Relaxed crystal structures

LiYAu2 (Fm-3m), relaxed in r2SCAN:
{"group": "Fm-3m", "cell": {"a": 6.829}, "sites": [["Y", "4a", 0, 0, 0], ["Li", "4b", 0.5, 0.5, 0.5], ["Au", "8c", 0.25, 0.25, 0.25]]}

YAu2Zn (Fm-3m), relaxed in r2SCAN:
{"group": "Fm-3m", "cell": {"a": 6.781}, "sites": [["Y", "4a", 0, 0, 0], ["Zn", "4b", 0.5, 0.5, 0.5], ["Au", "8c", 0.25, 0.25, 0.25]]}

YAu2Si2 (I4/mmm), relaxed in PBE:
{"group": "I4/mmm", "cell": {"a": 4.27, "c": 10.246}, "sites": [["Y", "2a", 0, 0, 0], ["Au", "4d", 0, 0.5, 0.25], ["Si", "4e", 0, 0, 0.3876]]}

YMg3Au4 (Im-3m), relaxed in PBE:
{"group": "Im-3m", "cell": {"a": 6.818}, "sites": [["Y", "2a", 0, 0, 0], ["Mg", "6b", 0, 0.5, 0.5], ["Au", "8c", 0.25, 0.25, 0.25]]}

CaYAu2 (Fm-3m), relaxed in PBE:
{"group": "Fm-3m", "cell": {"a": 7.217}, "sites": [["Y", "4a", 0, 0, 0], ["Ca", "4b", 0.5, 0.5, 0.5], ["Au", "8c", 0.25, 0.25, 0.25]]}

YAu2Sn (Fm-3m), relaxed in PBE:
{"group": "Fm-3m", "cell": {"a": 7.054}, "sites": [["Y", "4a", 0, 0, 0], ["Sn", "4b", 0.5, 0.5, 0.5], ["Au", "8c", 0.25, 0.25, 0.25]]}

YMgAu2 (Fm-3m), relaxed in PBE:
{"group": "Fm-3m", "cell": {"a": 6.945}, "sites": [["Y", "4a", 0, 0, 0], ["Mg", "4b", 0.5, 0.5, 0.5], ["Au", "8c", 0.25, 0.25, 0.25]]}

YAu9 (P4/m), no spin, relaxed in r2SCAN:
{"group": "P4/m", "cell": {"a": 6.808, "c": 3.979}, "sites": [["Y", "1a", 0, 0, 0], ["Au", "1d", 0.5, 0.5, 0.5], ["Au", "4j", 0.2076, 0.3911, 0], ["Au", "4k", 0.312, 0.0973, 0.5]]}

YAu5 (F-43m), no spin, relaxed in r2SCAN:
{"group": "F-43m", "cell": {"a": 7.757}, "sites": [["Y", "4a", 0, 0, 0], ["Au", "4c", 0.25, 0.25, 0.25], ["Au", "16e", 0.6247, 0.6247, 0.6247]]}

YAu6 (R-3), no spin, relaxed in r2SCAN:
{"group": "R-3", "cell": {"a": 7.894, "c": 7.288}, "sites": [["Y", "3a", 0, 0, 0], ["Au", "18f", 0.1392, 0.4292, 0.0049]]}

YAu7 (Fm-3m), no spin, relaxed in r2SCAN:
{"group": "Fm-3m", "cell": {"a": 8.424}, "sites": [["Y", "4a", 0, 0, 0], ["Au", "4b", 0.5, 0.5, 0.5], ["Au", "24d", 0, 0.25, 0.25]]}

YAu6 (R-3), relaxed in r2SCAN:
{"group": "R-3", "cell": {"a": 7.895, "c": 7.287}, "sites": [["Y", "3a", 0, 0, 0], ["Au", "18f", 0.1392, 0.4291, 0.0049]]}
